Relaxed structures from a DFT study of these cases:
- an O vacancy with added N near the interface of amorphous Al2O3 on amorphous InGaZnO4
- an O vacancy near the interface of amorphous Al2O3 on amorphous InGaZnO4

They can include metastable forms and reference structures, such as a clean host or a free molecule. Learned potentials proposed many of the starting structures, and made any amorphous part.

A periodic cell (Al52Ga20In20NO157Zn20, charge +2, net moment 1 μB), relaxed in r2SCAN:
270
Lattice="11 0 0 0 11 0 0 0 25.6374" pbc="T T T"
Ga 8.264 3.718 0.093
O 7.568 9.451 0.211
O 0.27 9.894 0.225
In 2.57 3.96 0.456
Zn 6.831 0.143 0.728
Zn 3.481 0.621 0.665
O 5.711 7.16 0.656
In 9.408 9.084 1.046
Ga 5.709 5.269 1.087
In 3.579 7.427 1.091
O 1.409 7.687 1.12
O 5.825 3.208 1.161
O 8.962 5.208 1.158
In 10.975 6.134 1.204
O 3.852 5.343 1.318
O 2.974 2.253 1.648
Zn 0.089 2.882 1.616
O 9.123 3.012 1.623
O 0.239 0.974 1.676
N 3.272 10.029 1.701
Zn 1.451 9.593 1.836
O 0.915 4.484 2.212
O 5.869 0.3 2.415
O 9.636 7.499 2.521
O 8.773 10.583 2.453
Ga 5.877 2.138 2.593
O 6.401 5.532 2.869
Zn 8.427 5.832 3.049
Ga 10.346 0.264 3.102
O 4.294 7.671 3.078
Ga 2.859 2.048 3.459
O 0.376 9.706 3.488
In 4.293 9.868 3.533
Zn 8.93 2.897 3.589
O 1.047 6.72 3.699
O 7.256 2.093 3.797
O 4.626 2.679 3.88
Zn 4.981 4.695 3.989
Ga 1.33 4.877 4.002
Ga 10.715 7.961 3.978
In 7.369 10.915 4.133
O 2.905 0.382 4.179
O 9.392 4.586 4.295
Zn 2.864 7.123 4.275
In 6.018 7.303 4.308
O 1.64 3.017 4.399
O 10.138 1.472 4.471
O 6.032 9.362 4.503
O 3.203 5.195 4.58
O 7.925 6.875 4.997
Zn 1.598 10.192 5.018
O 2.957 8.837 5.125
Ga 5.668 2.436 5.54
O 6.17 4.228 5.542
O 8.775 10.074 5.464
Zn 0.152 2.97 5.713
O 10.631 8.118 5.775
O 6.534 0.894 5.906
O 0.852 4.935 5.923
In 8.293 4.976 6.003
O 5.039 6.817 6.132
In 2.784 4.095 6.425
In 9.767 0.567 6.471
O 4.1 2.358 6.603
In 8.651 8.245 6.59
O 0.824 10.768 6.715
Zn 0.266 6.548 6.769
In 3.866 8.297 6.937
O 9.698 2.658 7.013
Zn 2.702 0.947 7.109
O 1.483 2.573 7.242
O 4.117 10.405 7.304
Zn 5.647 5.394 7.371
O 9.383 6.304 7.416
O 1.728 7.699 7.606
In 6.321 10.821 7.64
O 7.412 4.421 7.813
O 7.023 8.817 7.783
Ga 0.803 9.313 7.887
O 8.409 0.42 8.1
O 3.994 4.528 8.082
In 8.059 2.539 8.509
O 6.044 1.875 8.634
Ga 4.382 2.712 8.575
O 10.104 9.055 8.618
In 0.207 3.066 8.845
O 4.176 8.322 9.045
O 3.305 1.173 9.123
Zn 8.495 5.512 9.055
Ga 3.851 10.222 9.212
O 5.946 6.125 9.252
O 1.934 9.778 9.344
O 10.918 1.115 9.528
Zn 2.254 7.631 9.571
In 6.301 8.161 9.648
O 9.384 3.777 9.696
O 5.677 10.377 9.784
In 9.341 10.886 9.929
Zn 1.621 0.535 10.109
O 1.615 3.896 10.124
Ga 9.99 7.901 10.136
O 8.32 7.078 10.233
Ga 4.697 5.286 10.291
O 4.518 3.423 10.4
O 0.502 6.938 10.373
Zn 6.068 1.224 10.534
O 8.02 1.43 10.561
O 3.207 6.407 10.746
Ga 2.885 3.012 11.234
O 9.77 9.378 11.293
In 1.319 5.429 11.621
O 2.169 1.403 11.701
In 9.053 2.771 11.74
O 3.392 9.351 11.808
Ga 4.251 7.512 11.95
O 5.912 8.486 11.949
O 5.452 5.919 11.981
Zn 7.529 6.301 11.966
O 5.191 1.22 12.222
O 10.814 3.723 12.35
O 8.196 4.575 12.414
Zn 4.996 10.322 12.397
O 2.827 4.242 12.584
O 10.159 1.134 12.74
Ga 0.984 1.206 13.07
Ga 9.8 8.934 13.088
O 8.311 7.755 13.211
Ga 2.3 9.089 13.303
Zn 4.385 4.915 13.415
O 0.552 8.26 13.386
O 3.269 7.321 13.469
O 0.484 5.611 13.58
Ga 5.931 2.035 13.654
O 7.8 2.18 13.679
Ga 6.704 8.446 13.765
O 1.542 10.709 13.918
O 5.904 3.842 13.976
O 6.256 10.2 14.049
Al 7.759 4.079 14.061
Al 0.061 4.014 14.197
O 1.006 2.522 14.299
Al 0.628 6.978 14.623
O 9.513 9.953 14.575
In 9.31 1.077 14.777
O 9.408 3.767 14.88
O 7.48 5.597 15.029
O 3.149 9.218 15.071
O 5.747 7.618 15.213
O 5.337 1.466 15.349
O 4.153 5.698 15.331
Al 3.666 7.501 15.298
O 10.209 7.235 15.61
O 1.985 6.756 15.674
Al 1.988 10.413 15.662
Al 6.184 10.937 15.653
O 3.088 3.402 15.817
Al 5.848 5.715 15.827
O 0.686 4.281 16.01
Al 1.429 2.521 16.066
Al 2.488 5.054 16.065
Al 8.642 6.501 16.068
Al 9.847 8.985 16.052
O 7.826 0.325 16.203
O 2.259 0.996 16.285
O 8.198 8.268 16.346
Al 4.613 2.767 16.396
O 0.49 9.655 16.357
O 10.544 1.876 16.452
Al 9.768 3.539 16.699
O 5.758 4.113 16.759
O 5.538 9.763 16.788
Al 6.531 8.241 16.928
O 8.922 5.135 17.198
O 8.064 2.798 17.262
O 3.967 7.66 17.282
O 6.672 6.412 17.359
Al 7.275 4.322 17.633
O 2.741 10.156 17.664
Al 7.897 1.134 17.775
O 2.521 5.218 17.835
Al 4.203 9.306 17.845
O 4.304 1.932 17.903
O 1.546 2.588 18.038
Al 2.643 1.051 18.125
Al 0.994 9.577 18.071
Al 2.752 6.874 18.337
O 10.321 3.503 18.492
O 1.386 7.941 18.543
O 10.195 9.088 18.534
Al 10.896 1.782 18.636
Al 1.169 4.306 18.642
O 6.485 0.528 18.654
O 9.332 0.796 18.741
O 6.761 8.519 18.712
O 0.891 0.207 18.814
O 0.121 5.736 18.885
Al 7.218 6.804 19.144
Al 9.462 5.043 19.224
O 7.462 4.754 19.335
O 8.954 6.834 19.33
Al 10.709 7.432 19.258
Al 5.109 1.51 19.448
O 4.566 9.355 19.636
Al 9.478 10.281 19.639
Al 6.391 9.978 19.797
O 3.37 0.871 19.867
O 3.471 6.744 19.951
O 1.897 4.245 20.334
O 0.455 1.913 20.437
O 5.958 2.836 20.407
O 5.963 6.417 20.351
O 8.002 10.171 20.519
Al 0.966 0.193 20.707
Al 4.848 7.775 20.749
Al 6.15 4.653 20.767
O 2.065 9.757 20.834
O 5.606 0.375 20.911
O 9.77 4.678 20.949
O 0.133 7.473 20.978
Al 3.749 10.459 20.95
Al 2.959 5.476 21.063
O 10.449 10.344 21.064
Al 1.3 3.006 21.463
O 6.196 8.8 21.482
O 4.391 4.581 21.645
Al 6.568 1.733 21.737
Al 0.07 5.782 21.805
Al 1.672 8.162 21.757
O 3.617 8.272 22.008
Al 7.617 9.584 22.134
O 8.232 2.301 22.24
O 1.847 6.289 22.16
O 7.179 4.835 22.285
Al 8.859 4.145 22.386
O 0.99 0.447 22.523
O 2.699 2.437 22.462
O 0.48 3.999 22.631
Al 10.623 10.199 22.848
O 3.872 10.932 22.76
Al 4.139 3.35 22.894
O 9.075 9.046 22.98
O 7.098 0.099 23.098
O 5.598 2.348 23.115
O 9.829 5.983 23.063
Al 2.457 0.852 23.287
O 0.78 8.827 23.277
O 5.037 6.48 23.603
Al 4.154 7.949 23.636
Al 6.573 5.759 23.677
Al 5.36 10.855 23.734
Al 8.452 1.346 23.752
Al 9.297 7.451 23.77
O 9.941 0.446 24.144
O 9.293 3.685 24.155
O 7.598 7.133 24.205
O 5.388 9.148 24.241
Al 0.069 3.957 24.308
O 4.052 3.458 24.662
O 2.87 8.103 24.813
O 2.102 0.582 24.942
Al 5.689 2.628 25.024
Al 1.054 8.387 25.015
O 6.661 4.598 25.067
O 5.194 0.812 25.241
O 7.519 1.944 25.175
O 0.988 5.141 25.232
Al 6.554 8.191 25.185
O 0.497 2.57 25.306
O 10.258 7.63 25.265
Al 0.379 0.736 25.452

A periodic cell (Al52Ga20In20NO157Zn20, charge +3), relaxed in r2SCAN:
270
Lattice="11 0 0 0 11 0 0 0 25.6374" pbc="T T T"
Ga 8.295 3.728 0.29
In 2.533 3.99 0.332
O 7.579 9.441 0.264
O 0.322 9.912 0.287
Zn 6.997 0.241 0.669
Zn 3.501 0.72 0.737
O 5.736 7.107 0.672
In 3.577 7.258 0.998
Ga 5.744 5.216 1.093
O 8.921 5.325 1.083
O 1.449 7.701 1.143
In 9.424 9.1 1.083
O 5.894 3.18 1.197
In 10.896 6.159 1.16
O 3.876 5.252 1.322
O 3.034 2.415 1.564
O 9.072 2.682 1.612
Zn 10.981 2.95 1.608
O 0.371 1.044 1.709
Zn 1.473 9.516 1.894
O 0.856 4.545 2.216
N 2.979 10.613 2.342
O 5.947 0.248 2.388
O 8.838 10.621 2.468
Ga 5.895 2.087 2.612
O 9.651 7.513 2.551
O 6.394 5.477 2.91
Zn 8.48 5.753 2.973
O 4.292 7.697 2.957
Ga 10.42 0.327 3.08
Ga 2.802 2.218 3.318
In 4.538 9.759 3.423
Zn 8.888 2.853 3.516
O 0.343 9.706 3.527
O 2.596 0.375 3.583
O 1.097 6.808 3.774
O 7.199 2.092 3.905
O 4.585 2.594 3.869
Zn 4.96 4.618 4.002
Ga 1.316 4.95 3.983
Ga 10.689 7.976 4.019
In 7.468 10.899 4.154
O 9.396 4.521 4.28
Zn 2.928 7.182 4.268
In 6.082 7.184 4.291
O 1.658 3.057 4.405
O 6.23 9.227 4.37
O 10.145 1.47 4.498
O 3.205 5.224 4.546
O 3.14 8.969 5.048
Zn 1.621 10.121 4.974
O 7.971 6.823 5.058
Ga 5.641 2.35 5.538
O 8.8 10.084 5.549
Zn 0.068 3.014 5.643
O 6.115 4.161 5.589
O 6.349 0.714 5.838
O 10.648 8.137 5.821
O 0.831 4.941 5.892
In 8.353 4.93 6.015
O 5.028 6.81 6.1
In 2.749 4.045 6.369
In 9.816 0.583 6.52
O 4.036 2.288 6.577
In 8.658 8.235 6.636
O 0.899 10.754 6.67
Zn 0.293 6.547 6.772
In 3.905 8.311 6.945
O 9.623 2.697 6.982
Zn 2.621 0.931 7.195
O 1.406 2.562 7.186
Zn 5.634 5.358 7.346
O 9.429 6.279 7.437
O 4.09 10.389 7.36
O 1.782 7.709 7.558
In 6.31 10.807 7.673
O 7.404 4.459 7.816
O 6.992 8.792 7.798
Ga 0.804 9.295 7.856
O 3.968 4.497 8.016
O 8.384 0.436 8.108
In 8.04 2.559 8.524
Ga 4.354 2.697 8.542
O 6.028 1.877 8.593
O 10.094 9.048 8.567
In 0.195 3.076 8.816
O 3.268 1.175 9.142
Zn 8.525 5.516 9.055
O 4.164 8.308 9.081
O 5.88 6.104 9.234
O 1.901 9.755 9.344
Ga 3.827 10.207 9.264
O 10.899 1.079 9.394
Zn 2.232 7.602 9.558
O 9.393 3.799 9.669
In 6.285 8.142 9.668
O 5.66 10.392 9.814
O 1.649 3.882 10.045
In 9.306 10.925 9.958
Zn 1.561 0.506 10.109
Ga 9.972 7.908 10.093
O 8.293 7.079 10.217
Ga 4.642 5.266 10.288
O 0.467 6.911 10.312
O 4.507 3.402 10.363
Zn 6.059 1.266 10.53
O 8.016 1.502 10.566
O 3.159 6.387 10.752
Ga 2.866 2.972 11.184
O 9.75 9.374 11.258
In 1.194 5.349 11.584
O 2.12 1.386 11.678
In 9.126 2.814 11.751
O 3.384 9.367 11.791
Ga 4.206 7.512 11.939
O 5.893 8.45 11.942
O 5.412 5.895 11.973
Zn 7.518 6.309 11.969
O 5.184 1.225 12.218
O 10.864 3.743 12.274
O 8.114 4.565 12.388
Zn 5.003 10.321 12.383
O 2.845 4.224 12.527
O 10.116 1.079 12.732
Ga 0.933 1.228 13.055
Ga 9.797 8.938 13.061
O 8.297 7.758 13.191
Ga 2.294 9.125 13.301
Zn 4.357 4.914 13.414
O 0.55 8.279 13.366
O 3.267 7.354 13.481
O 0.626 5.619 13.617
Ga 5.923 2.036 13.654
O 7.787 2.199 13.709
Ga 6.693 8.443 13.769
O 1.524 10.736 13.919
O 5.879 3.85 13.965
O 6.243 10.199 14.042
Al 0.059 4.026 14.088
Al 7.748 4.082 14.058
O 1.022 2.543 14.285
Al 0.663 7.003 14.617
O 9.486 9.939 14.55
In 9.284 1.059 14.763
O 9.422 3.832 14.83
O 7.46 5.598 15.028
O 3.131 9.239 15.077
O 5.742 7.623 15.219
O 5.327 1.47 15.348
O 4.137 5.704 15.316
Al 3.661 7.52 15.309
O 10.212 7.239 15.566
O 1.986 6.791 15.719
Al 1.963 10.429 15.665
Al 6.174 10.938 15.654
O 3.077 3.414 15.822
Al 5.83 5.721 15.836
O 0.666 4.277 16.036
Al 8.656 6.494 16.033
Al 9.835 8.979 16.012
Al 1.417 2.528 16.059
Al 2.456 5.064 16.064
O 7.821 0.316 16.201
O 2.251 1.006 16.295
O 8.203 8.252 16.347
O 10.534 1.887 16.386
Al 4.6 2.768 16.403
O 0.461 9.665 16.37
Al 9.812 3.574 16.653
O 5.757 4.11 16.75
O 5.536 9.762 16.793
Al 6.534 8.239 16.935
O 8.085 2.809 17.222
O 8.939 5.154 17.19
O 3.966 7.667 17.281
O 6.656 6.405 17.369
Al 7.288 4.323 17.612
O 2.723 10.157 17.673
Al 7.908 1.151 17.764
O 2.506 5.222 17.839
Al 4.193 9.314 17.844
O 4.303 1.934 17.915
Al 2.639 1.055 18.136
O 1.532 2.58 18.051
Al 0.973 9.583 18.086
Al 2.743 6.883 18.326
O 10.323 3.511 18.487
O 6.5 0.539 18.649
Al 1.176 4.298 18.648
O 1.371 7.941 18.564
O 10.196 9.097 18.596
O 9.339 0.817 18.747
Al 10.901 1.794 18.687
O 6.772 8.514 18.716
O 0.884 0.21 18.842
O 0.129 5.733 18.957
Al 7.21 6.796 19.144
Al 9.448 5.03 19.229
O 7.476 4.732 19.326
O 8.954 6.826 19.346
Al 10.696 7.444 19.275
Al 5.124 1.516 19.46
O 4.562 9.345 19.631
Al 9.48 10.311 19.671
Al 6.396 9.975 19.792
O 3.347 0.891 19.881
O 3.47 6.742 19.938
O 1.911 4.227 20.339
O 5.96 6.39 20.346
O 0.453 1.916 20.471
O 5.986 2.798 20.459
O 7.997 10.191 20.537
Al 0.989 0.193 20.732
Al 4.854 7.767 20.737
Al 6.159 4.622 20.774
O 5.571 0.346 20.881
O 2.089 9.758 20.862
Al 3.781 10.486 20.948
O 9.751 4.695 20.968
Al 2.973 5.47 21.044
O 0.118 7.467 21.017
O 10.458 10.36 21.098
Al 1.335 2.991 21.484
O 6.205 8.771 21.476
O 4.396 4.577 21.639
Al 6.6 1.633 21.805
Al 0.056 5.749 21.832
Al 1.696 8.184 21.782
O 3.625 8.221 22.022
O 1.828 6.287 22.127
O 8.265 2.306 22.235
Al 7.599 9.6 22.155
O 7.175 4.838 22.305
Al 8.829 4.131 22.379
O 2.72 2.429 22.495
O 1.014 0.456 22.555
O 0.488 3.995 22.629
O 3.887 10.907 22.781
Al 4.177 3.339 22.886
Al 10.621 10.231 22.885
O 7.01 0.091 23.039
O 9.076 9.058 23.006
O 5.622 2.343 23.134
O 9.834 5.925 23.141
Al 2.49 0.836 23.32
O 0.794 8.849 23.29
Al 4.186 7.941 23.642
Al 6.572 5.74 23.718
O 5.021 6.444 23.667
Al 9.293 7.448 23.789
Al 5.363 10.838 23.78
Al 8.688 1.662 23.856
O 10.011 0.509 24.21
O 9.296 3.517 24.18
O 7.596 7.13 24.209
Al 0.058 3.985 24.301
O 5.396 9.125 24.293
O 4.09 3.485 24.649
O 2.881 8.11 24.816
O 2.166 0.543 24.994
Al 5.725 2.632 25.022
Al 1.063 8.418 25.025
O 6.687 4.549 25.082
O 7.51 1.911 25.182
O 0.963 5.212 25.192
Al 6.578 8.178 25.228
O 5.171 0.806 25.288
O 0.598 2.628 25.309
O 10.287 7.68 25.261
Al 0.448 0.766 25.515

A periodic cell (Al52Ga20In20NO157Zn20, charge +4, net moment 1 μB), relaxed in r2SCAN:
270
Lattice="11 0 0 0 11 0 0 0 25.6374" pbc="T T T"
In 3.584 6.872 0.038
O 7.617 9.482 0.344
O 0.404 9.87 0.309
Ga 8.273 3.708 0.36
Zn 3.576 0.947 0.474
In 2.485 3.846 0.534
Zn 7.066 0.318 0.597
O 5.641 7.194 0.813
O 1.591 7.556 0.841
In 10.934 6.119 1.041
O 8.935 5.284 1.115
In 9.464 9.052 1.068
Ga 5.76 5.308 1.228
O 6.046 3.319 1.311
O 3.861 5.276 1.284
O 4.325 9.863 1.49
Zn 10.901 2.862 1.646
O 0.44 0.991 1.732
O 3.079 2.211 1.74
O 9.01 2.603 1.699
Zn 1.508 9.195 1.839
O 0.89 4.447 2.127
N 3.572 9.32 2.171
O 6.201 0.37 2.323
O 9.768 7.43 2.519
O 9.024 10.442 2.588
Ga 6.106 2.139 2.678
O 6.42 5.64 3.035
Zn 8.577 5.698 3.015
Ga 10.578 0.222 3.126
Ga 2.977 1.944 3.531
O 0.557 9.589 3.453
Zn 8.982 2.727 3.633
O 1.263 6.761 3.577
O 4.738 2.578 3.907
Ga 1.444 4.872 3.85
Ga 10.817 7.848 3.977
In 7.493 10.739 4.032
O 7.302 1.995 4.116
Zn 5.152 4.589 4.142
O 5.998 9.2 4.131
O 2.945 0.23 4.19
O 9.467 4.454 4.29
O 1.772 3.011 4.374
O 3.335 5.176 4.41
Zn 2.982 7.028 4.433
O 10.308 1.361 4.541
In 6.306 7.253 4.517
Zn 1.627 9.938 5.035
O 8.173 6.795 5.144
In 4.535 10.296 5.131
O 3.128 8.667 5.243
Ga 5.75 2.272 5.579
Zn 0.082 3.047 5.594
O 6.262 4.054 5.681
O 0.949 4.968 5.738
O 8.714 10.074 5.654
O 6.175 0.464 5.777
O 10.823 8.11 5.758
In 8.492 4.815 6.098
O 5.09 6.661 6.107
In 2.798 3.96 6.254
O 4.019 2.136 6.49
In 9.86 0.564 6.583
In 8.861 8.189 6.747
O 0.95 10.679 6.7
O 9.517 2.719 6.835
Zn 0.412 6.479 6.788
Zn 2.426 0.996 7.17
O 1.344 2.636 7.151
In 3.922 7.926 7.214
O 4.3 10.073 7.247
Zn 5.729 5.232 7.43
O 9.601 6.184 7.447
O 1.832 7.575 7.681
O 7.095 8.681 7.835
In 6.562 10.725 7.759
O 3.993 4.388 7.88
O 7.507 4.494 7.92
Ga 0.88 9.215 7.89
O 8.527 0.428 8.238
O 6.089 1.851 8.398
Ga 4.393 2.629 8.459
In 8.102 2.578 8.537
O 10.177 8.866 8.482
In 0.327 3.078 8.911
O 3.316 1.062 8.973
Zn 8.691 5.506 9.104
O 0.027 1.016 9.206
O 5.801 6.103 9.228
O 4.222 8.296 9.243
Ga 3.924 10.178 9.179
O 1.983 9.708 9.328
O 9.535 3.786 9.675
In 6.362 8.083 9.736
Zn 2.197 7.62 9.759
O 5.719 10.441 9.769
Zn 1.644 0.46 10.085
O 1.781 3.896 10.064
Ga 9.989 7.895 10.104
O 8.319 7.038 10.238
In 9.45 0.175 10.284
O 4.571 3.346 10.298
Ga 4.7 5.242 10.391
O 0.462 6.882 10.424
Zn 6.047 1.316 10.506
O 7.952 1.688 10.539
O 3.179 6.335 10.818
Ga 2.96 2.968 11.229
O 9.72 9.348 11.224
O 2.195 1.366 11.633
In 1.232 5.279 11.668
In 9.158 2.927 11.754
O 3.363 9.353 11.796
O 5.885 8.484 11.948
O 5.451 5.913 12.024
Zn 7.544 6.33 12.041
Ga 4.218 7.501 11.971
O 10.136 0.957 12.189
O 5.19 1.228 12.208
O 0.031 3.538 12.324
O 8.182 4.61 12.442
Zn 4.948 10.338 12.398
O 2.868 4.15 12.599
Ga 0.843 1.268 12.879
Ga 9.781 8.978 13.043
O 8.28 7.814 13.215
Ga 2.241 9.11 13.275
O 0.499 8.266 13.372
Zn 4.384 4.868 13.455
O 3.219 7.364 13.48
O 0.468 5.58 13.62
Ga 5.982 1.987 13.654
O 7.868 2.147 13.668
Ga 6.663 8.476 13.78
O 1.446 10.755 13.79
O 5.914 3.791 13.964
Al 10.988 3.952 14.124
Al 7.726 4.09 14.069
O 6.2 10.225 14.061
O 0.52 2.211 14.414
O 9.491 10.047 14.506
Al 0.575 6.974 14.608
In 9.34 1.148 14.864
O 9.347 3.785 14.899
O 7.414 5.626 15.017
O 3.002 9.243 15.089
O 5.676 7.642 15.208
O 4.086 5.695 15.307
Al 3.566 7.517 15.298
O 5.321 1.483 15.352
Al 1.816 10.467 15.541
O 10.146 7.283 15.575
O 2.989 3.357 15.736
O 1.912 6.748 15.688
Al 6.155 10.96 15.675
Al 5.778 5.739 15.823
O 0.622 4.215 15.95
Al 2.399 5.021 16.023
Al 8.591 6.533 16.04
Al 9.764 9.033 15.975
Al 1.311 2.477 16.104
O 7.811 0.336 16.218
O 2.166 0.968 16.3
O 8.122 8.311 16.29
Al 4.54 2.779 16.372
O 0.38 9.721 16.362
O 10.426 1.879 16.642
Al 9.723 3.599 16.724
O 5.684 4.138 16.747
O 5.467 9.789 16.794
Al 6.456 8.255 16.891
O 8.88 5.191 17.197
O 8.009 2.862 17.259
O 6.613 6.429 17.35
O 3.883 7.671 17.256
Al 7.204 4.377 17.628
Al 7.878 1.203 17.759
O 2.429 5.196 17.792
Al 4.109 9.314 17.814
O 2.674 10.194 17.797
O 4.223 1.979 17.901
O 1.48 2.598 18.048
Al 0.912 9.628 18.084
Al 2.57 1.065 18.151
Al 2.643 6.862 18.28
O 10.266 3.56 18.529
O 1.311 7.97 18.531
O 6.421 0.634 18.583
Al 10.788 1.801 18.645
O 10.136 9.134 18.607
Al 1.13 4.301 18.687
O 6.693 8.549 18.666
O 0.786 0.247 18.847
O 9.194 0.815 18.858
O 0.111 5.76 18.988
Al 7.171 6.837 19.119
Al 9.416 5.085 19.232
O 7.392 4.797 19.34
O 8.904 6.867 19.293
Al 10.65 7.474 19.266
Al 5.038 1.606 19.461
O 4.566 9.369 19.637
Al 6.327 10.121 19.582
Al 9.329 10.259 19.705
O 3.32 0.948 19.895
O 3.426 6.693 19.87
O 1.919 4.213 20.344
O 5.935 6.486 20.361
O 0.373 1.96 20.461
O 5.905 2.876 20.48
O 7.808 9.931 20.53
Al 0.829 0.238 20.731
Al 4.738 7.775 20.663
O 5.573 0.382 20.839
Al 6.113 4.704 20.802
O 1.979 9.846 20.859
Al 3.697 10.507 20.905
O 9.672 4.774 20.973
O 0.005 7.554 21.006
Al 2.893 5.509 21.069
O 10.275 10.457 21.131
Al 1.275 3.012 21.474
Al 1.575 8.213 21.739
Al 6.574 1.715 21.799
O 4.34 4.679 21.755
Al 10.964 5.847 21.792
O 3.47 8.229 21.865
O 5.885 8.643 22
O 1.725 6.312 22.12
Al 7.411 9.567 22.212
O 8.219 2.433 22.273
Al 8.797 4.291 22.435
O 7.093 4.955 22.356
O 2.662 2.43 22.513
O 0.898 0.493 22.571
O 0.411 4.004 22.614
O 3.871 10.892 22.773
Al 4.095 3.363 22.928
Al 10.478 10.263 22.887
O 6.984 0.17 22.991
O 8.933 9.094 23.044
O 5.563 2.387 23.14
O 9.713 5.971 23.121
O 0.646 8.898 23.227
Al 2.422 0.804 23.258
Al 4.407 8.319 23.334
Al 5.374 0.003 23.773
Al 6.459 5.845 23.766
Al 9.19 7.487 23.803
Al 8.724 1.776 23.856
O 4.893 6.653 23.867
O 9.963 0.53 24.28
O 9.331 3.567 24.251
Al 0.119 3.927 24.299
O 7.503 7.188 24.321
O 2.895 8.368 24.481
O 5.405 9.34 24.468
O 4.023 3.465 24.727
Al 1.093 8.473 24.882
O 2.165 0.51 24.958
Al 5.763 2.79 25.024
O 6.581 4.614 25.082
O 7.523 2.025 25.167
O 1.065 5.152 25.155
O 10.263 7.684 25.232
O 5.261 0.961 25.279
O 0.628 2.589 25.363
Al 6.519 8.274 25.363
Al 0.457 0.724 25.535
